Relaxed surfaces of Sc4As3 (R-3m)

Miller indices refer to the conventional cell with roughly a = 3.8 Å, c = 36.0 Å. A slab's termination, or an adsorbate's site, needn't be the most stable one. Unless it was free, the lattice is the bulk crystal's, which may come from another functional.

A (0001) slab (3 As and 4 Sc atoms), relaxed in r2SCAN+rVV10:
7
Lattice="3.8214 0 0 -1.9107 3.3095 0 0 0 24.1997" pbc="T T F"
Sc 0 0 7.526
As 0 2.206 8.92
Sc 1.911 1.103 10.569
As 0 0 12.1
Sc 0 2.206 13.63
As 1.911 1.103 15.28
Sc 0 0 16.674

A (10-17) slab (12 As and 16 Sc atoms), relaxed in r2SCAN+rVV10:
28
Lattice="3.8214 0 0 -1.9107 14.3919 0 0 0 23.8738" pbc="T T F"
As 0 14.344 7.388
As 1.911 3.779 7.571
Sc 0 1.898 7.734
As 1.911 7.629 7.779
Sc 0 5.658 7.923
Sc 1.911 12.621 7.861
Sc 0 9.405 8.177
Sc 0 14.2 10.175
As 0 1.654 10.371
Sc 1.911 3.613 10.378
As 0 5.515 10.548
Sc 1.911 7.415 10.614
As 0 9.359 10.783
Sc 1.911 11.207 10.834
Sc 0 1.595 13.04
As 1.911 3.443 13.091
Sc 0 5.387 13.26
As 1.911 7.287 13.326
Sc 0 9.189 13.496
As 1.911 11.148 13.502
Sc 0 12.995 13.698
Sc 1.911 3.397 15.697
Sc 0 0.181 16.013
Sc 1.911 7.144 15.951
As 0 5.173 16.095
Sc 1.911 10.905 16.14
As 0 9.024 16.303
As 0 12.85 16.485

A (1 0 -1 10) slab (15 As and 20 Sc atoms), relaxed in r2SCAN+rVV10:
35
Lattice="3.8214 0 0 0 16.407 0 0 0 26.0523" pbc="T T F"
As 1.911 1.592 7.473
Sc 0 3.352 7.618
As 1.911 14.169 7.933
Sc 0 16.06 7.957
As 1.911 10.368 8.403
Sc 0 12.34 8.425
Sc 0 8.721 9.118
Sc 1.911 5.76 9.999
As 0 3.889 10.126
Sc 1.911 1.907 10.346
As 0 0.006 10.544
Sc 1.911 14.499 10.74
As 0 12.561 11.062
Sc 1.911 10.702 11.165
Sc 0 7.899 12.342
As 1.911 6.066 12.612
Sc 0 4.123 12.84
As 1.911 2.225 13.026
Sc 0 0.327 13.213
As 1.911 14.791 13.44
Sc 0 12.958 13.71
Sc 1.911 10.155 14.887
As 0 8.296 14.99
Sc 1.911 6.358 15.312
As 0 4.445 15.508
Sc 1.911 2.543 15.706
As 0 0.561 15.926
Sc 1.911 15.098 16.054
Sc 0 12.136 16.934
Sc 0 8.517 17.627
As 1.911 10.489 17.649
Sc 0 4.797 18.096
As 1.911 6.689 18.119
Sc 0 1.098 18.434
As 1.911 2.858 18.58
